Relaxed structures from a DFT study of the Σ33 (225)[1-10] symmetric tilt grain boundary in CsCl-type NiAl

They can include metastable forms and reference structures, such as a clean host or a free molecule. Learned potentials proposed many of the starting structures, and made any amorphous part.

One form of the boundary (46 Al and 46 Ni atoms), relaxed in r2SCAN:
92
Lattice="4.05 0 0 2.025 11.6327 0 0 0 23.4496" pbc="T T T"
Ni 4.05 4.926 0.291
Al 4.05 2.495 0.546
Ni 0 0 0.639
Al 2.025 9.138 0.733
Ni 2.025 6.707 0.987
Al 2.025 4.269 1.582
Ni 2.025 1.772 1.748
Al 4.05 10.922 1.83
Ni 4.05 8.406 1.943
Al 4.05 5.973 2.414
Ni 4.05 3.555 2.838
Al 4.05 1.067 2.933
Ni 2.025 10.16 2.972
Al 2.025 7.677 3.214
Ni 2.025 5.324 3.985
Al 2.025 2.847 4.07
Ni 2.025 0.383 4.161
Al 4.05 9.497 4.176
Ni 4.05 6.996 4.528
Al 4.05 4.578 5.123
Ni 4.05 2.108 5.215
Al 2.025 11.187 5.193
Ni 2.025 8.719 5.293
Al 2.025 1.305 6.502
Ni 2.025 3.808 6.502
Al 2.025 6.317 6.502
Al 4.05 8.155 6.502
Ni 4.05 10.508 6.502
Ni 2.025 8.719 7.71
Ni 4.05 2.108 7.788
Al 2.025 11.187 7.81
Al 4.05 4.578 7.88
Ni 4.05 6.996 8.475
Ni 2.025 0.383 8.842
Al 4.05 9.497 8.827
Al 2.025 2.847 8.933
Ni 2.025 5.324 9.018
Al 2.025 7.677 9.789
Ni 2.025 10.16 10.031
Al 4.05 1.067 10.07
Ni 4.05 3.555 10.165
Al 4.05 5.973 10.589
Ni 4.05 8.406 11.06
Al 4.05 10.922 11.173
Ni 2.025 1.772 11.255
Al 2.025 4.269 11.421
Ni 2.025 6.707 12.016
Al 2.025 9.138 12.27
Ni 0 0 12.364
Al 4.05 2.495 12.458
Ni 4.05 4.926 12.712
Al 4.05 7.364 13.307
Ni 4.05 9.86 13.473
Al 2.025 0.71 13.555
Ni 2.025 3.226 13.668
Al 2.025 5.66 14.139
Ni 2.025 8.078 14.563
Ni 4.05 1.472 14.697
Al 2.025 10.565 14.658
Al 4.05 3.955 14.939
Ni 4.05 6.309 15.71
Al 4.05 8.785 15.795
Al 2.025 2.136 15.901
Ni 4.05 11.25 15.886
Ni 2.025 4.637 16.253
Al 2.025 7.055 16.848
Al 4.05 0.446 16.918
Ni 2.025 9.525 16.94
Ni 4.05 2.913 17.018
Ni 2.025 1.125 18.226
Al 2.025 3.478 18.226
Al 4.05 5.316 18.226
Ni 4.05 7.825 18.226
Al 4.05 10.328 18.226
Ni 4.05 2.913 19.435
Al 4.05 0.446 19.535
Ni 2.025 9.525 19.512
Al 2.025 7.055 19.605
Ni 2.025 4.637 20.2
Al 2.025 2.136 20.552
Ni 4.05 11.25 20.567
Ni 4.05 6.309 20.743
Al 4.05 8.785 20.658
Al 4.05 3.955 21.514
Ni 4.05 1.472 21.756
Al 2.025 10.565 21.795
Ni 2.025 8.078 21.89
Al 2.025 5.66 22.314
Ni 2.025 3.226 22.785
Al 2.025 0.71 22.898
Ni 4.05 9.86 22.98
Al 4.05 7.364 23.146

One form of the boundary (46 Al and 46 Ni atoms), relaxed in r2SCAN:
92
Lattice="4.05 0 0 2.025 11.6327 0 0 0 23.4393" pbc="T T T"
Al 5.062 10.781 0.249
Al 1.012 5.816 0.635
Ni 5.062 8.313 0.563
Ni 1.012 3.32 0.708
Al 1.012 0.852 1.022
Ni 3.037 10.08 1.593
Al 3.037 7.612 1.746
Ni 3.037 5.103 1.819
Al 3.037 2.609 1.963
Ni 3.037 0.146 2.445
Al 5.062 9.372 2.83
Ni 5.062 6.877 2.905
Al 1.012 4.392 2.993
Ni 1.012 1.892 3.125
Al 3.037 11.132 3.879
Al 3.037 6.168 4.117
Ni 3.037 8.685 4.11
Ni 3.037 3.677 4.188
Al 3.037 1.162 4.578
Ni 5.062 10.418 5.143
Al 1.012 2.899 5.249
Ni 1.012 5.456 5.241
Al 5.062 7.894 5.174
Ni 1.012 0.537 6.495
Ni 3.037 2.369 6.495
Al 3.037 4.687 6.495
Ni 3.037 7.121 6.495
Al 3.037 9.649 6.495
Al 1.012 2.899 7.741
Ni 1.012 5.456 7.75
Al 5.062 7.894 7.817
Ni 5.062 10.418 7.848
Al 3.037 1.162 8.412
Ni 3.037 3.677 8.802
Al 3.037 6.168 8.874
Ni 3.037 8.685 8.88
Al 3.037 11.132 9.112
Ni 1.012 1.892 9.865
Al 1.012 4.392 9.997
Ni 5.062 6.877 10.086
Al 5.062 9.372 10.16
Ni 3.037 0.146 10.546
Al 3.037 2.609 11.027
Ni 3.037 5.103 11.172
Al 3.037 7.612 11.245
Ni 3.037 10.08 11.397
Al 1.012 0.852 11.968
Ni 1.012 3.32 12.282
Al 1.012 5.816 12.355
Ni 5.062 8.313 12.428
Al 5.062 10.781 12.742
Ni 3.037 1.553 13.313
Al 3.037 4.021 13.466
Ni 3.037 6.53 13.538
Al 3.037 9.024 13.683
Ni 3.037 11.487 14.164
Al 1.012 2.261 14.55
Ni 1.012 4.755 14.625
Al 5.062 7.241 14.713
Ni 5.062 9.74 14.845
Al 3.037 0.501 15.598
Ni 3.037 2.948 15.83
Al 3.037 5.465 15.836
Ni 3.037 7.955 15.908
Al 3.037 10.47 16.298
Ni 1.012 1.215 16.863
Al 1.012 3.739 16.893
Ni 5.062 6.176 16.96
Al 5.062 8.733 16.969
Al 3.037 1.984 18.215
Ni 3.037 4.512 18.215
Al 3.037 6.945 18.215
Ni 3.037 9.263 18.215
Ni 5.062 11.096 18.215
Al 1.012 3.739 19.536
Ni 5.062 6.176 19.47
Al 5.062 8.733 19.461
Ni 1.012 1.215 19.567
Al 3.037 10.47 20.132
Ni 3.037 7.955 20.522
Ni 3.037 2.948 20.6
Al 3.037 5.465 20.593
Al 3.037 0.501 20.831
Ni 5.062 9.74 21.585
Al 5.062 7.241 21.717
Ni 1.012 4.755 21.805
Al 1.012 2.261 21.88
Ni 3.037 11.487 22.265
Al 3.037 9.024 22.747
Ni 3.037 6.53 22.891
Al 3.037 4.021 22.964
Ni 3.037 1.553 23.117

One form of the boundary (46 Al and 46 Ni atoms), relaxed in r2SCAN:
92
Lattice="4.05 0 0 2.025 11.6327 0 0 0 23.4401" pbc="T T T"
Ni 4.05 4.262 0.357
Al 4.05 1.794 0.511
Ni 2.025 10.918 0.583
Al 2.025 8.425 0.728
Ni 2.025 5.962 1.21
Al 2.025 3.556 1.595
Ni 2.025 1.062 1.672
Al 4.05 10.208 1.758
Ni 4.05 7.709 1.891
Al 4.05 5.314 2.643
Al 4.05 0.351 2.882
Ni 4.05 2.866 2.875
Ni 2.025 9.493 2.953
Al 2.025 6.978 3.343
Al 2.025 2.077 3.94
Ni 2.025 4.601 3.907
Al 4.05 8.716 4.014
Ni 4.05 11.271 4.006
Ni 4.05 1.304 5.261
Al 4.05 3.832 5.261
Ni 4.05 6.352 5.261
Ni 2.025 8.185 5.261
Al 2.025 10.503 5.261
Al 4.05 8.716 6.507
Ni 4.05 11.271 6.515
Al 2.025 2.077 6.582
Ni 2.025 4.601 6.614
Al 2.025 6.978 7.178
Al 4.05 0.351 7.64
Ni 4.05 2.866 7.647
Ni 2.025 9.493 7.568
Al 4.05 5.314 7.878
Ni 4.05 7.709 8.63
Ni 2.025 1.062 8.85
Al 4.05 10.208 8.763
Al 2.025 3.556 8.926
Ni 2.025 5.962 9.312
Al 2.025 8.425 9.793
Ni 2.025 10.918 9.938
Al 4.05 1.794 10.01
Ni 4.05 4.262 10.165
Al 4.05 6.668 10.733
Ni 4.05 9.136 11.048
Al 2.025 0 11.121
Ni 2.025 2.497 11.194
Al 2.025 4.965 11.508
Ni 2.025 7.371 12.077
Al 2.025 9.838 12.231
Ni 4.05 0.715 12.303
Al 4.05 3.208 12.448
Ni 4.05 5.671 12.93
Al 4.05 8.077 13.315
Ni 4.05 10.571 13.392
Al 2.025 1.424 13.478
Ni 2.025 3.924 13.611
Al 2.025 6.318 14.363
Ni 2.025 8.766 14.595
Al 2.025 11.282 14.602
Ni 4.05 2.14 14.673
Al 4.05 4.655 15.063
Ni 4.05 7.032 15.627
Ni 2.025 0.362 15.726
Al 2.025 2.917 15.734
Al 4.05 9.555 15.66
Al 4.05 1.13 16.981
Ni 4.05 3.448 16.981
Ni 2.025 5.28 16.981
Al 2.025 7.801 16.981
Ni 2.025 10.329 16.981
Ni 2.025 0.362 18.235
Al 2.025 2.917 18.227
Ni 4.05 7.032 18.334
Al 4.05 9.555 18.302
Al 4.05 4.655 18.898
Ni 4.05 2.14 19.288
Ni 2.025 8.766 19.367
Al 2.025 11.282 19.36
Al 2.025 6.318 19.598
Ni 2.025 3.924 20.35
Al 2.025 1.424 20.483
Al 4.05 8.077 20.646
Ni 4.05 10.571 20.57
Ni 4.05 5.671 21.032
Al 4.05 3.208 21.513
Ni 4.05 0.715 21.658
Al 2.025 9.838 21.73
Ni 2.025 7.371 21.885
Al 2.025 4.965 22.453
Al 2.025 0 22.841
Ni 2.025 2.497 22.768
Ni 4.05 9.136 22.914
Al 4.05 6.668 23.228

One form of the boundary (100 Al and 100 Ni atoms), relaxed in r2SCAN:
200
Lattice="8.0999 0 0 -2.025 11.6327 0 0 0 25.4817" pbc="T T T"
Ni 7.086 1.551 0.013
Al 1.015 10.657 0.071
Al 5.06 10.68 0.088
Ni 1.013 8.175 0.178
Ni 5.061 8.193 0.189
Al 1.006 5.749 0.635
Al 5.068 5.755 0.635
Ni 1.011 3.308 1.046
Ni 5.063 3.313 1.046
Al 1.013 0.818 1.16
Al 5.061 0.814 1.166
Ni -1.012 9.952 1.235
Ni 3.037 9.959 1.254
Al -1.014 7.455 1.458
Al 3.038 7.452 1.472
Ni 3.039 5.036 1.993
Ni 7.085 5.072 2.078
Al 3.04 2.594 2.233
Ni 3.049 0.085 2.336
Al 7.084 2.621 2.261
Ni 7.075 0.118 2.356
Al 1.01 9.233 2.461
Al 5.064 9.246 2.471
Ni 0.99 6.761 2.861
Ni 5.084 6.764 2.866
Al 1.01 4.37 3.303
Al 5.064 4.362 3.304
Ni 5.06 1.849 3.413
Ni 1.014 1.882 3.414
Al -1.013 11.016 3.504
Ni -1.013 8.509 3.588
Ni 3.036 8.482 3.556
Al 3.038 10.952 3.583
Al 3.039 6.094 4.22
Al -1.014 6.163 4.381
Al 3.039 1.156 4.62
Al 7.087 1.186 4.638
Ni 3.039 3.65 4.565
Ni 7.085 3.71 4.61
Ni 0.982 10.325 4.701
Ni 5.093 10.348 4.715
Al 1.076 7.869 4.976
Al 4.999 7.873 4.981
Ni 1.061 5.469 5.601
Ni 5.014 5.457 5.6
Ni 1.014 0.418 5.733
Al 1.01 2.892 5.665
Al 5.063 2.867 5.665
Al -1.012 9.46 5.74
Ni 5.063 0.412 5.752
Ni 3.037 9.428 5.776
Ni 3.026 2.117 6.984
Ni 7.094 2.192 6.998
Al 3.032 4.551 6.95
Al 7.091 4.722 6.976
Al 3.04 7.198 6.956
Ni 0.993 8.953 7.003
Ni 5.083 8.973 7.003
Al 1.018 11.305 6.977
Al 5.059 11.337 6.982
Ni -1.02 7.198 7.143
Al 3.038 9.756 8.103
Ni 1.015 0.538 8.228
Ni 5.063 0.627 8.2
Al -1.011 9.602 8.245
Al 1.013 3.009 8.309
Al 5.064 3.055 8.302
Ni 1.07 5.572 8.295
Ni 4.998 5.59 8.28
Al 0.989 7.924 9.034
Al 5.086 7.931 9.032
Al 7.091 1.276 9.348
Ni 1.018 10.408 9.291
Ni 5.058 10.419 9.287
Al 3.036 1.275 9.352
Ni 3.035 3.807 9.389
Ni 7.091 3.787 9.398
Al -1.014 6.228 9.627
Al 3.037 6.248 9.742
Ni 3.038 8.694 10.327
Ni -1.012 8.624 10.422
Al 3.037 11.179 10.444
Ni 5.063 2.033 10.541
Al -1.011 11.14 10.475
Ni 1.014 1.997 10.558
Al 1.017 4.507 10.669
Al 5.058 4.522 10.664
Ni 1.008 6.901 11.174
Ni 5.067 6.91 11.174
Al 1.017 9.372 11.524
Al 5.058 9.376 11.521
Ni 3.039 0.234 11.639
Ni 7.087 0.237 11.637
Al 3.037 2.745 11.73
Al 7.089 2.744 11.727
Ni 7.087 5.189 11.919
Ni 3.038 5.198 11.983
Al -1.011 7.577 12.542
Al 3.037 7.615 12.482
Ni 3.037 10.121 12.721
Al 1.015 0.952 12.829
Al 5.06 0.976 12.812
Ni -1.011 10.082 12.754
Ni 1.014 3.44 12.93
Ni 5.062 3.457 12.919
Al 1.007 5.877 13.376
Al 5.068 5.883 13.376
Ni 1.012 8.32 13.787
Ni 5.063 8.325 13.787
Al 1.014 10.819 13.907
Al 5.062 10.815 13.901
Ni 3.038 1.673 13.995
Ni 7.087 1.681 13.976
Al 3.037 4.18 14.213
Al 7.089 4.177 14.198
Ni 3.036 6.597 14.734
Ni -1.01 6.561 14.819
Al -1.009 9.011 15.002
Al 3.035 9.039 14.974
Ni -1 11.514 15.097
Ni 3.026 11.548 15.077
Al 1.011 2.386 15.212
Al 5.065 2.4 15.202
Ni 0.991 4.868 15.606
Ni 5.085 4.871 15.602
Al 1.011 7.271 16.045
Al 5.065 7.262 16.044
Al 7.088 0.617 16.245
Ni 1.015 9.783 16.154
Ni 5.061 9.75 16.154
Al 3.037 0.68 16.324
Ni 7.088 3.124 16.329
Ni 3.039 3.15 16.297
Al 3.036 5.539 16.96
Al 7.089 5.47 17.122
Ni 3.036 7.983 17.305
Ni 5.093 1.308 17.442
Ni -1.01 7.923 17.351
Al -1.012 10.447 17.379
Al 3.036 10.477 17.361
Ni 0.982 1.284 17.455
Al 1.076 3.759 17.722
Al 4.999 3.764 17.716
Ni 1.061 6.175 18.341
Ni 5.014 6.163 18.342
Al 5.065 8.741 18.406
Al 1.012 8.766 18.406
Ni 3.038 2.204 18.516
Al 7.087 2.173 18.481
Ni 1.012 11.221 18.493
Ni 5.061 11.215 18.474
Al 1.016 0.296 19.723
Al 5.057 0.327 19.717
Ni 0.992 2.659 19.744
Ni 5.081 2.68 19.744
Al 3.035 4.434 19.697
Al -1.016 6.91 19.717
Al 3.043 7.082 19.691
Ni -1.019 9.44 19.739
Ni 3.049 9.515 19.724
Ni 7.095 4.434 19.884
Al 3.037 1.877 20.843
Ni 1.012 11.006 20.941
Al 7.086 2.031 20.986
Ni 1.077 6.043 21.021
Ni 5.005 6.061 21.036
Al 1.011 8.578 21.042
Ni 5.06 11.094 20.969
Al 5.062 8.623 21.05
Al 0.989 3.702 21.772
Al 5.086 3.709 21.775
Ni 1.017 1.213 22.028
Ni 5.057 1.225 22.032
Ni -1.016 7.846 22.139
Ni 3.04 7.826 22.13
Al -1.016 10.357 22.089
Al 3.039 10.358 22.093
Al 7.089 5.404 22.368
Al 3.038 5.384 22.483
Ni 3.037 2.939 23.068
Al 3.038 0.453 23.184
Al 7.086 0.493 23.216
Ni 7.087 3.009 23.162
Ni 1.012 9.599 23.282
Ni 5.061 9.635 23.299
Al 1.017 7.111 23.405
Al 5.058 7.126 23.41
Ni 1.008 4.723 23.915
Ni 5.067 4.732 23.915
Al 1.017 2.257 24.261
Al 5.058 2.261 24.265
Ni -1.012 11.396 24.378
Ni 3.036 11.399 24.38
Al -1.014 8.889 24.468
Al 3.038 8.888 24.471
Ni -1.012 6.444 24.66
Ni 3.037 6.435 24.724
Al 3.038 4.017 25.223
Al 7.086 4.055 25.282
Ni 3.038 1.512 25.462

One form of the boundary (48 Al and 48 Ni atoms), relaxed in r2SCAN:
96
Lattice="4.05 0 0 2.025 11.6327 0 0 0 24.4799" pbc="T T T"
Ni 4.05 4.212 0.069
Al 4.05 1.756 0.453
Ni 2.025 10.941 0.644
Al 2.025 8.501 0.86
Ni 2.025 5.949 1.065
Al 2.025 3.464 1.381
Ni 2.025 1.068 1.757
Al 4.05 10.258 1.886
Ni 4.05 7.729 2.027
Al 4.05 5.207 2.263
Ni 4.05 2.837 2.909
Al 4.05 0.381 3.011
Al 2.025 7.063 3.215
Ni 2.025 9.566 3.152
Ni 2.025 4.531 3.504
Al 2.025 2.112 4.09
Al 4.05 8.769 4.199
Ni 4.05 11.289 4.194
Ni 4.05 6.292 4.306
Ni 4.05 1.348 5.495
Al 4.05 3.846 5.495
Al 2.025 5.674 5.495
Ni 2.025 8.056 5.495
Al 2.025 10.495 5.495
Ni 4.05 6.292 6.685
Al 4.05 8.769 6.792
Ni 4.05 11.289 6.797
Al 2.025 2.112 6.901
Ni 2.025 4.531 7.487
Al 2.025 7.063 7.776
Ni 2.025 9.566 7.839
Al 4.05 0.381 7.98
Ni 4.05 2.837 8.082
Al 4.05 5.207 8.728
Ni 4.05 7.729 8.964
Al 4.05 10.258 9.105
Ni 2.025 1.068 9.234
Al 2.025 3.464 9.61
Ni 2.025 5.949 9.926
Al 2.025 8.501 10.131
Ni 2.025 10.941 10.347
Al 4.05 1.756 10.537
Ni 4.05 4.212 10.922
Al 4.05 6.704 11.133
Ni 4.05 9.176 11.382
Al 2.025 0 11.615
Ni 2.025 2.456 11.849
Al 2.025 4.928 12.098
Ni 2.025 7.421 12.309
Al 2.025 9.877 12.693
Ni 4.05 0.692 12.884
Al 4.05 3.131 13.1
Ni 4.05 5.683 13.304
Al 4.05 8.169 13.621
Ni 4.05 10.565 13.997
Al 2.025 1.375 14.126
Ni 2.025 3.904 14.267
Al 2.025 6.425 14.503
Ni 2.025 8.795 15.149
Al 2.025 11.252 15.25
Ni 4.05 2.066 15.392
Al 4.05 4.57 15.455
Ni 4.05 7.101 15.744
Al 4.05 9.521 16.33
Ni 2.025 0.344 16.434
Al 2.025 2.863 16.439
Ni 2.025 5.341 16.545
Al 4.05 1.137 17.735
Ni 4.05 3.577 17.735
Al 4.05 5.958 17.735
Al 2.025 7.786 17.735
Ni 2.025 10.284 17.735
Ni 2.025 5.341 18.925
Ni 2.025 0.344 19.037
Al 2.025 2.863 19.032
Al 4.05 9.521 19.141
Ni 4.05 7.101 19.727
Al 4.05 4.57 20.016
Ni 4.05 2.066 20.079
Al 2.025 11.252 20.22
Ni 2.025 8.795 20.322
Al 2.025 6.425 20.968
Ni 2.025 3.904 21.204
Al 2.025 1.375 21.345
Ni 4.05 10.565 21.474
Al 4.05 8.169 21.849
Ni 4.05 5.683 22.166
Al 4.05 3.131 22.371
Ni 4.05 0.692 22.587
Al 2.025 9.877 22.777
Ni 2.025 7.421 23.162
Al 2.025 4.928 23.373
Ni 2.025 2.456 23.622
Al 2.025 0 23.855
Ni 4.05 9.176 24.089
Al 4.05 6.704 24.338

The cleaved cell (46 Al and 46 Ni atoms), relaxed in r2SCAN:
92
Lattice="4.05 0 0 2.025 11.6327 0 0 0 36.4496" pbc="T T F"
Ni 2.026 8.786 6.938
Al 2.026 11.23 7.048
Ni 4.051 2.035 7.361
Al 4.051 4.649 7.402
Ni 4.051 7.073 7.779
Al 4.051 9.546 7.905
Ni 2.026 0.411 8.193
Al 2.026 2.878 8.25
Ni 2.026 5.365 8.58
Al 2.026 7.765 9.002
Ni 2.026 10.237 9.31
Al 4.051 1.067 9.472
Ni 4.051 3.582 9.584
Al 4.051 6.07 9.914
Ni 4.051 8.523 10.278
Al 4.051 10.976 10.454
Ni 2.026 1.845 10.611
Al 2.026 4.311 10.797
Ni 2.026 6.748 11.254
Al 2.026 9.184 11.539
Ni 4.051 0.027 11.726
Al 4.051 2.531 11.824
Ni 4.051 4.987 12.056
Al 4.051 7.432 12.561
Ni 4.051 9.909 12.758
Al 2.026 0.752 12.885
Ni 2.026 3.271 13.009
Al 2.026 5.727 13.438
Ni 2.026 8.128 13.844
Ni 4.051 1.509 14.036
Al 2.026 10.599 13.977
Al 4.051 4.012 14.257
Ni 4.051 6.36 15.019
Al 4.051 8.825 15.094
Al 2.026 2.176 15.235
Ni 4.051 11.292 15.213
Ni 2.026 4.681 15.563
Al 4.051 0.506 16.245
Al 2.026 7.109 16.165
Ni 2.026 9.585 16.244
Ni 4.051 2.994 16.32
Al 2.026 3.496 17.544
Al 4.051 5.328 17.548
Al 4.051 10.323 17.544
Ni 2.026 1.126 17.56
Ni 4.051 7.826 17.557
Ni 4.051 2.823 18.721
Al 4.051 0.364 18.842
Ni 2.026 9.472 18.814
Al 2.026 7.013 18.949
Ni 2.026 4.607 19.545
Al 2.026 2.092 19.845
Ni 4.051 11.207 19.9
Al 4.051 8.752 20
Ni 4.051 6.291 20.136
Al 4.051 3.915 20.795
Ni 4.051 1.413 21.037
Al 2.026 10.503 21.124
Ni 2.026 8.045 21.236
Al 2.026 5.644 21.674
Ni 2.026 3.182 22.035
Al 2.026 0.65 22.185
Ni 4.051 9.808 22.344
Al 4.051 7.342 22.536
Ni 4.051 4.906 23.024
Al 4.051 2.447 23.251
Ni 2.026 11.596 23.386
Al 2.026 9.103 23.579
Ni 2.026 6.658 23.884
Al 2.026 4.208 24.241
Ni 2.026 1.705 24.43
Al 4.051 10.866 24.614
Ni 4.051 8.397 24.805
Al 4.051 5.961 25.198
Ni 4.051 3.505 25.486
Al 4.051 1.006 25.682
Ni 2.026 10.18 25.851
Al 2.026 7.713 26.142
Ni 2.026 5.247 26.476
Al 2.026 2.754 26.647
Ni 2.026 0.278 26.873
Al 4.051 9.442 27.046
Ni 4.051 6.995 27.389
Al 4.051 4.537 27.824
Ni 4.051 2.085 27.919
Al 2.026 11.219 28.219
Ni 2.026 8.734 28.427
Al 2.026 6.258 28.707
Ni 2.026 3.725 28.754
Al 2.026 1.324 29.089
Ni 4.051 10.46 29.154
Al 4.051 8.112 29.512

The cleaved cell (46 Al and 46 Ni atoms), relaxed in r2SCAN:
92
Lattice="4.05 0 0 2.025 11.6327 0 0 0 36.4496" pbc="T T F"
Ni 2.026 9.665 6.632
Al 4.051 8.225 7.284
Ni 4.051 10.531 7.714
Al 2.026 1.303 7.801
Ni 2.026 3.692 8.163
Al 2.026 6.217 8.219
Ni 2.026 8.602 8.683
Al 2.026 11.184 8.712
Ni 4.051 2.052 9.009
Al 4.051 4.499 9.094
Ni 4.051 6.97 9.461
Al 4.051 9.409 9.881
Ni 2.026 0.241 10.04
Al 2.026 2.713 10.273
Ni 2.026 5.207 10.439
Al 2.026 7.651 10.847
Ni 2.026 10.131 11.083
Al 4.051 0.965 11.241
Ni 4.051 3.47 11.428
Al 4.051 5.929 11.709
Ni 4.051 8.36 12.155
Al 4.051 10.828 12.312
Ni 2.026 1.661 12.488
Al 2.026 4.17 12.674
Ni 2.026 6.618 13.065
Al 2.026 9.066 13.365
Ni 2.026 11.558 13.541
Al 4.051 2.409 13.666
Ni 4.051 4.867 13.885
Al 4.051 7.3 14.413
Ni 4.051 9.775 14.594
Al 2.026 0.618 14.739
Ni 2.026 3.148 14.88
Al 2.026 5.605 15.258
Ni 2.026 8.005 15.707
Al 2.026 10.47 15.807
Ni 4.051 1.384 15.887
Al 4.051 3.883 16.126
Ni 4.051 6.254 16.83
Al 4.051 8.72 16.939
Ni 4.051 11.179 17.025
Al 2.026 2.07 17.076
Ni 2.026 4.575 17.376
Al 2.026 6.982 18.002
Al 4.051 0.338 18.08
Ni 2.026 9.445 18.117
Ni 4.051 2.795 18.21
Ni 2.026 1.116 19.355
Al 2.026 3.488 19.381
Al 4.051 5.324 19.437
Ni 4.051 7.816 19.388
Al 4.051 10.312 19.384
Ni 4.051 2.994 20.609
Al 4.051 0.511 20.674
Ni 2.026 9.594 20.69
Al 2.026 7.123 20.79
Ni 2.026 4.692 21.361
Al 2.026 2.175 21.682
Ni 4.051 11.297 21.703
Al 4.051 8.838 21.849
Ni 4.051 6.378 21.947
Al 4.051 4.027 22.657
Ni 4.051 1.52 22.882
Al 2.026 10.616 22.953
Ni 2.026 8.158 23.114
Al 2.026 5.755 23.497
Ni 2.026 3.293 23.887
Al 2.026 0.763 24.033
Ni 4.051 9.923 24.177
Al 4.051 7.457 24.393
Ni 4.051 5.006 24.845
Al 4.051 2.547 25.081
Ni 4.051 0.05 25.191
Al 2.026 9.206 25.426
Ni 2.026 6.78 25.711
Al 2.026 4.324 26.102
Ni 2.026 1.854 26.294
Al 4.051 10.988 26.472
Ni 4.051 8.519 26.699
Al 4.051 6.074 26.982
Ni 4.051 3.591 27.308
Al 4.051 1.095 27.437
Ni 2.026 10.265 27.648
Al 2.026 7.823 28.08
Ni 2.026 5.383 28.313
Al 2.026 2.881 28.638
Ni 2.026 0.389 28.78
Al 4.051 9.536 28.97
Ni 4.051 7.035 29.075
Al 4.051 4.64 29.485
Ni 4.051 2.097 29.551
Al 2.026 11.346 29.818
